Relaxed structures from a DFT study of Co substituting for Si at the coincidence interface of B20 CoSi(001) with Ti(0001)

They can include metastable forms and reference structures, such as a clean host or a free molecule. Learned potentials proposed many of the starting structures, and made any amorphous part.

A periodic cell (Co72Si72Ti60), relaxed in r2SCAN with the first 39 atoms held:
204
Lattice="8.7644 0 0 -4.3822 13.1466 0 -0.5568 0.8516 22.4265" pbc="T T T"
Ti 0.111 4.222 18.52
Ti 4.551 6.603 18.522
Ti 4.428 11.947 18.452
Ti 4.497 1.356 18.684
Ti 0.084 9.249 18.672
Ti 2.911 4.484 18.986
Ti -1.334 6.698 18.956
Ti -2.708 9.281 19.018
Ti 7.466 1.507 19.138
Ti 1.796 1.921 19.108
Ti 3.014 9.566 19.143
Ti 6.134 4.07 19.152
Ti 1.827 7.018 19.178
Ti 1.752 12.111 19.162
Ti -1.797 12.254 19.228
Si -0.18 3.221 20.836
Si 4.22 3.202 20.804
Co 0.727 5.451 20.755
Co 5.112 5.558 20.763
Si 4.209 7.787 20.784
Co 0.681 0.978 20.904
Co 5.21 1.097 20.881
Si -0.12 7.792 20.871
Co 0.829 9.996 20.851
Co 5.079 10.062 20.914
Si 4.046 12.08 20.899
Si -0.081 12.095 21.037
Si 2.914 1.052 21.503
Si -1.48 5.448 21.462
Si 2.891 5.506 21.492
Si -1.456 9.915 21.501
Co 2.01 3.299 21.65
Co -2.36 7.752 21.628
Co 6.377 3.297 21.727
Co 2.012 7.764 21.725
Si 7.277 1.048 21.767
Si 2.903 9.891 21.763
Co -2.349 12.098 21.817
Co 1.991 12.1 21.922
Co 0.381 5.92 0.531
Co 4.769 5.948 0.516
Co 0.417 1.544 0.604
Co 4.754 1.521 0.56
Si 1.264 3.784 0.569
Si 5.631 3.794 0.576
Si 5.663 8.188 0.618
Si 1.252 8.172 0.651
Co 0.376 10.277 0.669
Co 4.778 10.347 0.682
Si -3.11 12.539 0.713
Si 1.235 12.557 0.731
Si 2.634 1.597 1.421
Co 3.507 3.734 1.449
Si -1.758 5.967 1.357
Si 2.635 5.961 1.4
Si 7.006 1.604 1.455
Co -0.873 3.733 1.465
Co -0.884 8.108 1.498
Co 3.516 8.11 1.521
Si -1.749 10.347 1.49
Si 2.637 10.352 1.548
Co -0.881 12.511 1.555
Co 3.506 12.514 1.585
Co 1.317 4.651 2.741
Co 5.693 4.659 2.734
Co 1.317 0.3 2.822
Co 5.691 0.3 2.825
Si 0.441 2.431 2.826
Si 4.816 2.431 2.82
Si 0.441 6.783 2.794
Si 4.835 6.789 2.804
Co 1.31 9.023 2.807
Co 5.694 9.031 2.799
Si 0.438 11.19 2.876
Si 4.833 11.196 2.886
Si -0.928 4.611 3.607
Si 3.461 4.609 3.613
Si -0.924 8.99 3.647
Si 3.452 0.247 3.679
Si 7.833 0.25 3.694
Co 2.59 2.476 3.691
Co 6.963 2.479 3.697
Co -1.798 6.842 3.666
Co 2.586 6.84 3.671
Si 3.466 8.989 3.665
Co -1.795 11.246 3.727
Co 2.582 11.247 3.74
Co 0.403 5.925 4.938
Co 0.395 1.569 4.996
Co 4.78 1.568 4.996
Si 1.267 3.788 5.005
Si 5.646 3.793 5.013
Co 4.787 5.931 4.954
Si 1.277 8.174 5.006
Si 5.657 8.173 5.019
Co 0.395 10.323 4.994
Co 4.786 10.328 5.002
Si -3.111 12.578 5.066
Si 1.268 12.576 5.067
Si -1.741 5.973 5.797
Si 2.655 5.975 5.807
Si 2.637 1.616 5.867
Si 7.013 1.616 5.876
Co -0.876 3.731 5.877
Co 3.517 3.736 5.878
Co -0.874 8.142 5.866
Co 3.518 8.128 5.874
Si -1.738 10.388 5.861
Si 2.659 10.385 5.862
Co -0.873 12.537 5.925
Co 3.505 12.539 5.932
Co 1.338 4.652 7.128
Si 0.477 6.817 7.134
Co 1.349 9.065 7.135
Co 1.325 0.311 7.212
Co 5.711 0.304 7.222
Co 5.714 4.663 7.15
Si 4.865 6.838 7.228
Co -3.058 9.056 7.159
Si 0.459 11.216 7.228
Si 4.84 11.232 7.246
Si 0.441 2.434 7.271
Si 4.838 2.44 7.283
Si -0.93 4.613 7.991
Si 3.476 4.622 8.007
Co 2.634 6.846 8.011
Co -1.751 6.857 7.998
Si -0.948 9.005 8.02
Co 2.61 2.486 8.116
Si 3.511 8.988 8.05
Co 2.599 11.23 8.11
Co -1.796 11.274 8.101
Si -0.919 13.394 8.095
Si 3.464 13.384 8.112
Co 6.968 2.503 8.167
Co 0.395 5.939 9.206
Co 4.806 5.905 9.315
Si 1.354 8.198 9.284
Co 0.422 10.297 9.297
Co 0.389 1.573 9.449
Si 1.267 3.831 9.449
Co 4.764 10.354 9.354
Co 4.777 1.541 9.459
Si 1.268 12.501 9.533
Si 5.67 3.786 9.648
Si -3.094 12.566 9.642
Ti 5.665 8.156 9.721
Si -1.66 6.047 10.136
Si 2.45 5.97 10.175
Co -0.649 8.108 10.232
Si -1.676 10.272 10.196
Si 2.629 1.603 10.274
Co -0.844 3.818 10.31
Co 3.453 3.904 10.264
Co 3.431 8.034 10.302
Si 2.564 10.287 10.343
Co 3.475 12.414 10.298
Co -0.88 12.484 10.337
Si 7.003 1.608 10.356
Ti 1.479 8.282 11.892
Ti -3.51 10.681 11.869
Ti 4.522 2.715 12.031
Ti 1.382 3.019 12.024
Ti 5.506 5.423 11.956
Ti 0.175 5.634 11.976
Ti 0.173 10.728 11.985
Ti 1.227 13.343 12.066
Ti -4.324 13.544 12.103
Si 4.541 8.044 12.352
Ti -1.487 8.365 12.37
Ti 7.365 3.218 12.504
Ti -1.479 13.601 12.533
Ti 2.98 5.897 12.6
Ti 2.829 11.258 12.736
Ti -1.488 6.276 14.219
Ti 7.222 1.063 14.278
Ti 2.936 3.735 14.277
Ti 1.156 6.838 14.34
Ti 2.91 8.972 14.31
Ti -1.534 11.554 14.29
Ti 1.195 1.569 14.384
Ti 5.569 4.131 14.37
Ti -3.195 9.433 14.362
Ti 1.055 12.071 14.477
Ti 0.26 4.215 14.605
Ti 0.21 9.458 14.628
Ti 4.565 1.552 14.705
Ti 4.676 6.8 14.663
Ti -4.151 12.111 14.692
Ti 2.827 5.691 16.395
Ti -1.592 8.239 16.448
Ti 7.206 3 16.473
Ti 2.74 10.905 16.457
Ti -1.599 13.515 16.543
Ti 1.865 3.093 16.7
Ti 6.282 5.598 16.71
Ti 0.202 6.155 16.741
Ti 1.827 8.338 16.745
Ti -2.553 10.897 16.749
Ti 0.166 0.912 16.802
Ti 4.469 8.744 16.784
Ti 1.875 13.555 16.787
Ti 4.502 3.497 16.851
Ti 0.074 11.392 16.907

A periodic cell (Co73Si71Ti60, net moment 5.1 μB), relaxed in r2SCAN with the first 39 atoms held:
204
Lattice="8.7644 0 0 -4.3822 13.1466 0 -0.5568 0.8516 22.4265" pbc="T T T"
Ti 0.111 4.222 18.52
Ti 4.551 6.603 18.522
Ti 4.428 11.947 18.452
Ti 4.497 1.356 18.684
Ti 0.084 9.249 18.672
Ti 2.911 4.484 18.986
Ti -1.334 6.698 18.956
Ti -2.708 9.281 19.018
Ti 7.466 1.507 19.138
Ti 1.796 1.921 19.108
Ti 3.014 9.566 19.143
Ti 6.134 4.07 19.152
Ti 1.827 7.018 19.178
Ti 1.752 12.111 19.162
Ti -1.797 12.254 19.228
Si -0.18 3.221 20.836
Si 4.22 3.202 20.804
Co 0.727 5.451 20.755
Co 5.112 5.558 20.763
Si 4.209 7.787 20.784
Co 0.681 0.978 20.904
Co 5.21 1.097 20.881
Si -0.12 7.792 20.871
Co 0.829 9.996 20.851
Co 5.079 10.062 20.914
Si 4.046 12.08 20.899
Si -0.081 12.095 21.037
Si 2.914 1.052 21.503
Si -1.48 5.448 21.462
Si 2.891 5.506 21.492
Si -1.456 9.915 21.501
Co 2.01 3.299 21.65
Co -2.36 7.752 21.628
Co 6.377 3.297 21.727
Co 2.012 7.764 21.725
Si 7.277 1.048 21.767
Si 2.903 9.891 21.763
Co -2.349 12.098 21.817
Co 1.991 12.1 21.922
Co 0.36 5.914 0.53
Co 4.76 5.94 0.516
Co 0.399 1.543 0.605
Co 4.742 1.512 0.564
Si 1.255 3.777 0.567
Si 5.612 3.781 0.576
Si 1.242 8.165 0.65
Si 5.645 8.181 0.62
Co 0.352 10.275 0.67
Co 4.763 10.34 0.688
Si -3.132 12.527 0.712
Si 1.227 12.548 0.73
Si 2.617 1.585 1.421
Co 3.491 3.725 1.45
Si -1.78 5.955 1.365
Si 2.617 5.951 1.402
Si 6.984 1.584 1.461
Co -0.887 3.712 1.46
Co -0.897 8.09 1.493
Co 3.498 8.097 1.524
Si -1.774 10.33 1.498
Co -0.894 12.486 1.55
Si 2.619 10.337 1.552
Co 3.488 12.496 1.589
Co 1.283 4.635 2.737
Co 5.669 4.639 2.733
Co 1.297 0.278 2.821
Co 5.659 0.274 2.829
Si 0.415 2.41 2.83
Si 4.788 2.409 2.822
Si 0.409 6.766 2.802
Si 4.809 6.771 2.809
Co 1.277 9.007 2.808
Co 5.669 9.01 2.807
Si 0.41 11.166 2.89
Si 4.806 11.171 2.897
Si -0.964 4.587 3.612
Si 3.43 4.587 3.609
Si 3.423 0.214 3.685
Si 7.803 0.216 3.699
Co 2.563 2.453 3.694
Co 6.933 2.45 3.698
Co -1.829 6.821 3.674
Co 2.551 6.82 3.674
Si -0.955 8.965 3.655
Si 3.434 8.963 3.674
Co -1.823 11.217 3.738
Co 2.553 11.215 3.754
Co 0.35 5.901 4.942
Co 0.36 1.537 4.99
Co 4.747 1.529 4.993
Si 1.221 3.764 4.994
Si 5.613 3.766 5.012
Co 4.745 5.897 4.952
Si 1.232 8.142 5.02
Si 5.617 8.141 5.033
Co 0.354 10.292 5.013
Co 4.747 10.293 5.018
Si -3.152 12.533 5.069
Si 1.228 12.534 5.077
Si 2.6 1.573 5.848
Si 2.606 5.943 5.795
Si -1.792 5.953 5.819
Si 6.974 1.573 5.864
Co -0.928 3.72 5.89
Co 3.485 3.699 5.88
Co -0.924 8.113 5.883
Co 3.477 8.097 5.887
Si -1.785 10.347 5.877
Si 2.614 10.341 5.879
Co 3.475 12.48 5.943
Co -0.919 12.481 5.952
Co 1.279 4.631 7.108
Si 0.399 2.406 7.214
Co 5.648 4.645 7.168
Si 0.382 6.769 7.159
Si 4.78 6.778 7.233
Co -3.097 9.03 7.195
Co 1.288 9.024 7.155
Co -3.08 13.41 7.212
Co 1.285 13.392 7.226
Si 4.79 2.384 7.26
Si 0.415 11.165 7.275
Si 4.781 11.162 7.308
Si 3.412 4.6 8
Co -1.85 6.826 8.038
Co 2.528 6.788 7.986
Co 2.564 2.427 8.086
Co 6.931 2.436 8.104
Si -1.041 4.599 8.078
Si -0.966 8.934 8.053
Si 3.426 8.937 8.06
Si -0.957 13.342 8.114
Si 3.408 13.327 8.093
Co -1.849 11.206 8.153
Co 2.561 11.173 8.162
Co 0.319 5.878 9.239
Co 0.357 1.516 9.342
Si 1.211 3.782 9.337
Si 1.23 8.091 9.331
Co 4.724 1.517 9.443
Co 4.704 5.865 9.359
Co 0.348 10.228 9.373
Si 5.664 3.76 9.502
Si 5.68 8.057 9.522
Co 4.751 10.211 9.458
Si -3.13 12.529 9.617
Si 1.229 12.46 9.572
Co 3.411 3.798 10.22
Si 2.381 5.885 10.165
Co 3.416 7.932 10.189
Si 2.539 1.607 10.313
Si 6.929 1.603 10.283
Co -0.824 3.664 10.314
Co -0.834 8.013 10.287
Si -1.783 10.2 10.291
Si 2.534 10.207 10.338
Co 3.463 12.414 10.33
Co -0.927 12.501 10.354
Ti -0.283 5.892 11.613
Co 5.817 7.12 11.607
Ti 5.63 5.03 11.739
Ti 0.153 0.83 11.864
Ti 1.502 3.507 11.924
Ti 1.406 8.354 11.917
Ti 4.567 2.62 12.011
Ti 4.355 8.862 12.043
Ti 0.18 10.871 11.981
Ti -3.04 11.451 12.13
Ti 1.367 13.364 12.077
Ti 7.433 3.137 12.547
Ti 3.22 6.015 12.481
Ti -1.399 8.704 12.538
Ti -1.33 13.588 12.586
Ti 3.025 11.252 12.687
Ti -1.468 6.359 14.111
Ti 1.199 6.789 14.187
Ti 7.311 1.071 14.335
Ti 1.281 1.616 14.306
Ti 3.044 3.779 14.261
Ti 2.87 9.011 14.336
Ti 5.64 4.167 14.364
Ti -3.189 9.583 14.385
Ti -1.398 11.621 14.429
Ti 4.726 6.93 14.546
Ti 1.185 12.083 14.47
Ti 0.316 4.233 14.574
Ti 4.658 1.583 14.738
Ti 0.276 9.47 14.711
Ti -4.071 12.174 14.766
Ti 2.87 5.728 16.337
Ti 7.24 3.03 16.449
Ti -1.588 8.255 16.397
Ti 2.777 10.914 16.482
Ti -1.558 13.572 16.558
Ti 1.893 3.126 16.675
Ti 6.285 5.637 16.659
Ti 0.214 6.173 16.674
Ti 0.211 0.946 16.793
Ti 4.532 3.519 16.849
Ti 1.855 8.33 16.754
Ti 4.495 8.76 16.796
Ti -2.508 10.914 16.807
Ti 1.92 13.581 16.805
Ti 0.123 11.421 16.933

A periodic cell (Co72Si72Ti60), relaxed in r2SCAN with the first 39 atoms held:
204
Lattice="8.7644 0 0 -4.3822 13.1466 0 -0.5568 0.8516 22.4265" pbc="T T T"
Ti 0.111 4.222 18.52
Ti 4.551 6.603 18.522
Ti 4.428 11.947 18.452
Ti 4.497 1.356 18.684
Ti 0.084 9.249 18.672
Ti 2.911 4.484 18.986
Ti -1.334 6.698 18.956
Ti -2.708 9.281 19.018
Ti 7.466 1.507 19.138
Ti 1.796 1.921 19.108
Ti 3.014 9.566 19.143
Ti 6.134 4.07 19.152
Ti 1.827 7.018 19.178
Ti 1.752 12.111 19.162
Ti -1.797 12.254 19.228
Si -0.18 3.221 20.836
Si 4.22 3.202 20.804
Co 0.727 5.451 20.755
Co 5.112 5.558 20.763
Si 4.209 7.787 20.784
Co 0.681 0.978 20.904
Co 5.21 1.097 20.881
Si -0.12 7.792 20.871
Co 0.829 9.996 20.851
Co 5.079 10.062 20.914
Si 4.046 12.08 20.899
Si -0.081 12.095 21.037
Si 2.914 1.052 21.503
Si -1.48 5.448 21.462
Si 2.891 5.506 21.492
Si -1.456 9.915 21.501
Co 2.01 3.299 21.65
Co -2.36 7.752 21.628
Co 6.377 3.297 21.727
Co 2.012 7.764 21.725
Si 7.277 1.048 21.767
Si 2.903 9.891 21.763
Co -2.349 12.098 21.817
Co 1.991 12.1 21.922
Co 0.358 5.914 0.531
Co 4.747 5.942 0.518
Co 0.397 1.538 0.606
Co 4.734 1.514 0.561
Si 1.24 3.774 0.567
Si 5.608 3.783 0.574
Si 5.64 8.177 0.62
Si 1.229 8.161 0.652
Co 0.353 10.27 0.669
Co 4.756 10.34 0.686
Si -3.134 12.526 0.712
Si 1.213 12.545 0.731
Si 2.606 1.58 1.422
Co 3.478 3.722 1.445
Si 2.604 5.948 1.401
Si -1.789 5.954 1.36
Si 6.976 1.588 1.456
Co -0.903 3.721 1.463
Co -0.914 8.096 1.497
Co 3.485 8.098 1.52
Si -1.779 10.331 1.492
Si 2.604 10.335 1.55
Co -0.909 12.494 1.554
Co 3.477 12.497 1.584
Co 1.267 4.635 2.737
Co 5.644 4.642 2.731
Co 1.272 0.278 2.822
Co 5.646 0.277 2.825
Si 0.394 2.41 2.824
Si 4.769 2.41 2.819
Si 0.387 6.765 2.799
Si 4.785 6.77 2.809
Co 1.259 9.006 2.81
Co 5.646 9.012 2.802
Si 0.39 11.166 2.884
Si 4.786 11.171 2.894
Si -0.989 4.589 3.608
Si 3.405 4.585 3.607
Si 3.4 0.214 3.679
Si 7.779 0.216 3.694
Co 2.537 2.451 3.692
Co 6.91 2.456 3.699
Co -1.857 6.821 3.675
Co 2.525 6.82 3.672
Si -0.981 8.962 3.654
Si 3.407 8.962 3.67
Co -1.845 11.215 3.735
Co 2.528 11.216 3.747
Co 0.312 5.9 4.94
Co 0.33 1.536 4.984
Co 4.716 1.533 4.988
Si 1.188 3.764 4.992
Si 5.581 3.768 5.013
Co 4.71 5.9 4.952
Si 1.192 8.138 5.019
Si 5.58 8.14 5.027
Co 0.321 10.292 5.008
Co 4.71 10.295 5.011
Si -3.18 12.532 5.064
Si 1.198 12.534 5.068
Si 2.562 5.942 5.792
Si -1.833 5.954 5.827
Si 2.567 1.571 5.851
Si 6.944 1.575 5.859
Co -0.956 3.723 5.888
Co 3.442 3.705 5.867
Co -0.963 8.11 5.879
Co 3.43 8.094 5.875
Si -1.817 10.347 5.88
Si 2.569 10.339 5.874
Co -0.944 12.485 5.933
Co 3.44 12.478 5.933
Co 1.224 4.638 7.105
Si 0.365 2.399 7.212
Co 5.6 4.637 7.164
Si 0.321 6.769 7.171
Si 4.731 6.778 7.234
Co 1.223 9.02 7.152
Co 5.608 9.022 7.164
Co -3.127 13.399 7.197
Co 1.248 13.396 7.211
Si 4.75 2.391 7.25
Si 0.364 11.164 7.273
Si 4.753 11.164 7.299
Si 3.351 4.591 7.989
Co -1.901 6.837 8.041
Co 2.461 6.797 7.985
Si 3.371 8.958 8.022
Co 2.527 2.43 8.073
Co 6.896 2.435 8.096
Si -1.086 4.609 8.073
Si -1.045 8.943 8.062
Co -1.878 11.204 8.146
Co 2.516 11.182 8.135
Si -1.004 13.34 8.098
Si 3.378 13.328 8.081
Co 0.318 1.515 9.341
Si 1.159 3.777 9.324
Co 0.255 5.879 9.271
Co 4.578 5.856 9.342
Si 1.114 8.09 9.337
Co 4.694 1.507 9.414
Co 0.286 10.237 9.382
Co 4.7 10.214 9.448
Si 5.622 3.783 9.456
Si 5.581 8.019 9.497
Si 1.192 12.47 9.539
Si -3.169 12.518 9.595
Co 3.323 7.976 10.118
Co 3.359 3.779 10.221
Si 2.328 5.893 10.169
Si 2.5 1.596 10.294
Si 6.893 1.589 10.269
Co -0.868 3.647 10.316
Co -0.955 8.031 10.333
Si -1.852 10.213 10.308
Si 2.488 10.249 10.307
Co 3.432 12.445 10.314
Co -0.961 12.516 10.349
Ti -0.404 5.864 11.629
Ti 0.13 0.833 11.846
Ti 5.427 4.786 11.756
Ti 1.519 3.554 11.9
Ti 1.473 8.365 11.904
Ti 4.426 8.966 11.865
Ti 0.228 10.902 11.947
Ti 4.611 2.502 11.959
Si 6.044 7.045 12.029
Ti 1.337 13.327 12.068
Ti -3.052 11.491 12.166
Ti 3.273 6.13 12.432
Ti 7.447 3.117 12.541
Ti -1.201 8.845 12.632
Ti -1.341 13.587 12.579
Ti 3.044 11.262 12.665
Ti 3.095 3.784 14.221
Ti -1.339 6.375 14.214
Ti 1.285 6.795 14.197
Ti 7.323 1.063 14.328
Ti 1.301 1.618 14.3
Ti 2.958 8.993 14.299
Ti -3.154 9.576 14.34
Ti 5.694 4.171 14.369
Ti -1.375 11.607 14.433
Ti 1.212 12.086 14.472
Ti 0.372 4.225 14.573
Ti 4.803 6.914 14.56
Ti 4.675 1.575 14.749
Ti 0.378 9.497 14.791
Ti -4.047 12.175 14.777
Ti 2.919 5.719 16.327
Ti 7.267 3.036 16.449
Ti -1.55 8.278 16.42
Ti 2.79 10.909 16.472
Ti -1.55 13.569 16.562
Ti 1.923 3.129 16.666
Ti 6.324 5.643 16.675
Ti 0.264 6.181 16.698
Ti 0.23 0.957 16.792
Ti 4.556 3.52 16.838
Ti 1.91 8.322 16.76
Ti 4.533 8.767 16.779
Ti -2.485 10.918 16.815
Ti 1.941 13.585 16.808
Ti 0.141 11.433 16.944

A periodic cell (Co73Si71Ti60, net moment 2.6 μB), relaxed in r2SCAN with the first 39 atoms held:
204
Lattice="8.7644 0 0 -4.3822 13.1466 0 -0.5568 0.8516 22.4265" pbc="T T T"
Ti 0.111 4.222 18.52
Ti 4.551 6.603 18.522
Ti 4.428 11.947 18.452
Ti 4.497 1.356 18.684
Ti 0.084 9.249 18.672
Ti 2.911 4.484 18.986
Ti -1.334 6.698 18.956
Ti -2.708 9.281 19.018
Ti 7.466 1.507 19.138
Ti 1.796 1.921 19.108
Ti 3.014 9.566 19.143
Ti 6.134 4.07 19.152
Ti 1.827 7.018 19.178
Ti 1.752 12.111 19.162
Ti -1.797 12.254 19.228
Si -0.18 3.221 20.836
Si 4.22 3.202 20.804
Co 0.727 5.451 20.755
Co 5.112 5.558 20.763
Si 4.209 7.787 20.784
Co 0.681 0.978 20.904
Co 5.21 1.097 20.881
Si -0.12 7.792 20.871
Co 0.829 9.996 20.851
Co 5.079 10.062 20.914
Si 4.046 12.08 20.899
Si -0.081 12.095 21.037
Si 2.914 1.052 21.503
Si -1.48 5.448 21.462
Si 2.891 5.506 21.492
Si -1.456 9.915 21.501
Co 2.01 3.299 21.65
Co -2.36 7.752 21.628
Co 6.377 3.297 21.727
Co 2.012 7.764 21.725
Si 7.277 1.048 21.767
Si 2.903 9.891 21.763
Co -2.349 12.098 21.817
Co 1.991 12.1 21.922
Co 0.369 5.911 0.526
Co 4.768 5.933 0.512
Co 0.407 1.534 0.603
Co 4.749 1.505 0.561
Si 1.259 3.772 0.564
Si 5.621 3.775 0.576
Si 1.248 8.161 0.649
Si 5.649 8.175 0.616
Co 0.358 10.269 0.669
Co 4.77 10.334 0.686
Si -3.127 12.521 0.712
Si 1.233 12.543 0.732
Si 2.625 1.575 1.419
Co 3.5 3.712 1.446
Si -1.77 5.941 1.359
Si 2.626 5.94 1.396
Si 6.993 1.575 1.459
Co -0.877 3.7 1.459
Co -0.891 8.08 1.49
Co 3.506 8.089 1.521
Si -1.765 10.323 1.495
Si 2.625 10.329 1.55
Co -0.886 12.476 1.551
Co 3.498 12.486 1.588
Co 1.302 4.618 2.734
Co 5.682 4.622 2.731
Co 1.314 0.262 2.821
Co 5.674 0.257 2.831
Si 0.43 2.393 2.828
Si 4.801 2.39 2.821
Si 0.426 6.751 2.793
Si 4.822 6.756 2.798
Co 1.29 8.993 2.807
Co 5.683 8.997 2.801
Si 0.423 11.153 2.889
Si 4.819 11.158 2.896
Si -0.946 4.565 3.601
Si 3.445 4.563 3.605
Si 3.441 0.194 3.689
Si 7.817 0.195 3.7
Co 2.582 2.426 3.693
Co 6.951 2.423 3.694
Co -1.814 6.802 3.662
Co 2.571 6.802 3.667
Si -0.94 8.947 3.653
Si 3.448 8.948 3.668
Co -1.808 11.198 3.736
Co 2.569 11.196 3.752
Co 0.378 5.877 4.926
Co 4.766 5.875 4.937
Co 0.384 1.506 4.985
Co 4.768 1.506 4.998
Si 1.252 3.736 4.986
Si 5.628 3.734 4.997
Si 1.252 8.122 5.009
Si 5.635 8.123 5.019
Co 0.373 10.268 5.01
Co 4.764 10.272 5.015
Si -3.13 12.51 5.072
Si 1.246 12.51 5.077
Si -1.763 5.922 5.795
Si 2.634 5.915 5.787
Si 2.63 1.539 5.859
Si 6.995 1.541 5.865
Co -0.895 3.678 5.86
Co 3.51 3.666 5.875
Co -0.911 8.081 5.874
Co 3.495 8.078 5.877
Si -1.766 10.322 5.874
Si 2.629 10.317 5.879
Co -0.893 12.448 5.944
Co 3.492 12.45 5.947
Co 1.325 4.596 7.099
Co 5.696 4.605 7.122
Si 0.426 6.741 7.121
Si 0.433 2.355 7.214
Si 4.803 6.745 7.184
Co -3.074 9.001 7.188
Co 1.311 8.988 7.151
Co -3.058 13.365 7.219
Co 1.318 13.355 7.229
Si 4.844 2.382 7.315
Si 0.43 11.128 7.284
Si 4.805 11.135 7.311
Si -0.994 4.503 8.007
Si 3.498 4.54 8.015
Co 2.571 6.749 7.986
Co -1.843 6.805 8.02
Si -0.947 8.907 8.038
Co 2.611 2.394 8.078
Co 6.991 2.391 8.089
Si 3.45 8.902 8.054
Si -0.931 13.294 8.104
Si 3.433 13.296 8.104
Co 2.581 11.143 8.163
Co -1.829 11.151 8.161
Co 0.353 5.853 9.176
Si 1.312 3.771 9.297
Co 4.744 5.893 9.323
Si 1.257 8.051 9.323
Co 4.748 1.421 9.444
Co 0.376 1.471 9.361
Co 0.361 10.164 9.39
Co 4.768 10.174 9.455
Si 5.678 8.027 9.598
Si 1.253 12.406 9.595
Si -3.114 12.483 9.637
Co 5.739 3.778 9.855
Si -1.724 5.764 10.069
Co 3.37 3.818 10.249
Si 2.392 5.883 10.217
Co 3.434 7.893 10.186
Si 2.588 1.551 10.273
Si 6.918 1.693 10.282
Co -0.627 3.644 10.287
Co -0.829 7.904 10.252
Si -1.756 10.125 10.279
Si 2.556 10.134 10.335
Co -0.915 12.435 10.346
Co 3.477 12.347 10.358
Ti 0.095 0.76 11.864
Ti 1.455 3.326 11.877
Ti 5.369 5.541 11.912
Ti 1.372 8.324 11.921
Ti 4.616 2.763 11.962
Ti 0.074 5.753 11.987
Ti 0.175 10.854 12.002
Ti 4.413 8.588 12.095
Ti -3.024 11.304 12.13
Ti 1.351 13.4 12.058
Ti 7.348 3.353 12.453
Ti -1.428 8.602 12.473
Ti -1.351 13.597 12.549
Ti 3.03 11.243 12.612
Ti 2.919 5.988 12.654
Ti -1.524 6.405 14.195
Ti 7.288 1.178 14.28
Ti 1.256 1.626 14.301
Ti 2.985 3.783 14.274
Ti 5.585 4.237 14.35
Ti 2.859 9.059 14.31
Ti 1.123 6.915 14.355
Ti -3.185 9.568 14.364
Ti -1.412 11.666 14.412
Ti 1.196 12.123 14.446
Ti 0.278 4.283 14.566
Ti 4.64 6.935 14.625
Ti 4.635 1.61 14.691
Ti 0.229 9.534 14.687
Ti -4.106 12.207 14.699
Ti 7.221 3.054 16.449
Ti 2.831 5.723 16.375
Ti -1.585 8.288 16.435
Ti 2.778 10.948 16.469
Ti -1.567 13.591 16.552
Ti 1.863 3.131 16.675
Ti 6.266 5.653 16.687
Ti 0.193 6.189 16.742
Ti 0.188 0.947 16.775
Ti 4.51 3.526 16.841
Ti 1.846 8.369 16.761
Ti 4.482 8.789 16.801
Ti -2.526 10.941 16.785
Ti 1.902 13.605 16.776
Ti 0.113 11.443 16.922
